Relaxed surfaces of NpRu2Si2 (I4/mmm)

Miller indices refer to the conventional cell with roughly a = 4.1 Å, c = 9.5 Å. A slab's termination, or an adsorbate's site, needn't be the most stable one. Unless it was free, the lattice is the bulk crystal's, which may come from another functional.

A (001) slab (4 Np, 8 Ru and 8 Si atoms), relaxed in RPBE with the first 12 atoms held:
20
Lattice="5.9226 0 0 0 5.9397 0 0 0 23.7264" pbc="T T F"
Np 0 0 6.74
Np 2.961 2.97 6.74
Si 2.961 0 7.54
Si 0 2.97 7.54
Ru 1.481 1.485 8.82
Ru 4.442 1.485 8.82
Ru 1.481 4.455 8.82
Ru 4.442 4.455 8.82
Si 0 0 9.987
Si 2.961 2.97 9.987
Np 2.961 0 11.239
Np 0 2.97 11.239
Si 0 0 12.469
Si 2.961 2.97 12.469
Ru 1.481 1.485 13.559
Ru 4.442 1.485 13.559
Ru 1.481 4.455 13.559
Ru 4.442 4.455 13.559
Si 2.961 0 14.64
Si 0 2.97 14.64

A (001) slab (4 Np, 8 Ru and 8 Si atoms), relaxed in RPBE with the first 12 atoms held:
20
Lattice="5.9226 0 0 0 5.9397 0 0 0 23.7264" pbc="T T F"
Si 2.961 0 6.576
Si 0 2.97 6.576
Ru 1.481 1.485 7.655
Ru 4.442 1.485 7.655
Ru 1.481 4.455 7.655
Ru 4.442 4.455 7.655
Si 0 0 8.736
Si 2.961 2.97 8.736
Np 2.961 0 9.987
Np 0 2.97 9.987
Si 0 0 11.239
Si 2.961 2.97 11.239
Ru 1.481 1.485 12.488
Ru 4.442 1.485 12.488
Ru 1.481 4.455 12.488
Ru 4.442 4.455 12.488
Si 2.961 0 13.752
Si 0 2.97 13.751
Np 0 0 14.531
Np 2.961 2.97 14.531

A (001) slab with H added as an adsorbate (1 H, 4 Np, 8 Ru and 8 Si atoms), relaxed in RPBE with the first 12 atoms held:
21
Lattice="5.9226 0 0 0 5.9397 0 0 0 23.7264" pbc="T T F"
Np 0 0 6.74
Np 2.961 2.97 6.74
Si 2.961 0 7.54
Si 0 2.97 7.54
Ru 1.481 1.485 8.82
Ru 4.442 1.485 8.82
Ru 1.481 4.455 8.82
Ru 4.442 4.455 8.82
Si 0 0 9.987
Si 2.961 2.97 9.987
Np 2.961 0 11.239
Np 0 2.97 11.239
Si 5.906 0.022 12.481
Si 2.978 2.949 12.48
Ru 1.492 4.466 13.543
Ru 1.483 1.485 13.586
Ru 4.442 4.456 13.578
Ru 4.457 1.5 13.661
Si 2.956 5.932 14.644
Si 0.029 2.999 14.654
H 4.788 1.819 15.319

A (001) slab with CO added as an adsorbate (1 C, 4 Np, 1 O, 8 Ru and 8 Si atoms, net moment 0.1 μB), relaxed in RPBE with the first 12 atoms held:
22
Lattice="5.9226 0 0 0 5.9397 0 0 0 23.7264" pbc="T T F"
Si 2.961 0 6.576
Si 0 2.97 6.576
Ru 1.481 1.485 7.655
Ru 4.442 1.485 7.655
Ru 1.481 4.455 7.655
Ru 4.442 4.455 7.655
Si 0 0 8.736
Si 2.961 2.97 8.736
Np 2.961 0 9.987
Np 0 2.97 9.987
Si 0 0 11.239
Si 2.961 2.97 11.239
Ru 1.462 4.424 12.395
Ru 4.462 4.433 12.433
Ru 1.473 1.483 12.498
Ru 4.441 1.495 12.498
Si 2.986 5.907 13.567
Si 5.905 2.98 13.733
Np 0.118 0.003 14.667
Np 2.87 3.17 14.694
C 2.453 5.302 15.524
O 1.902 0.345 16.202

A (001) slab with CO added as an adsorbate (1 C, 4 Np, 1 O, 8 Ru and 8 Si atoms, net moment 0.1 μB), relaxed in RPBE with the first 12 atoms held:
22
Lattice="5.9226 0 0 0 5.9397 0 0 0 23.7264" pbc="T T F"
Si 2.961 0 6.576
Si 0 2.97 6.576
Ru 1.481 1.485 7.655
Ru 4.442 1.485 7.655
Ru 1.481 4.455 7.655
Ru 4.442 4.455 7.655
Si 0 0 8.736
Si 2.961 2.97 8.736
Np 2.961 0 9.987
Np 0 2.97 9.987
Si 0 0 11.239
Si 2.961 2.97 11.239
Ru 1.466 1.496 12.47
Ru 4.449 1.494 12.493
Ru 1.466 4.443 12.47
Ru 4.449 4.446 12.493
Si 2.966 0 13.638
Si 5.908 2.97 13.774
Np 0.119 0 14.604
Np 2.917 2.97 14.571
C 1.884 0 16.291
O 2.674 0 17.173
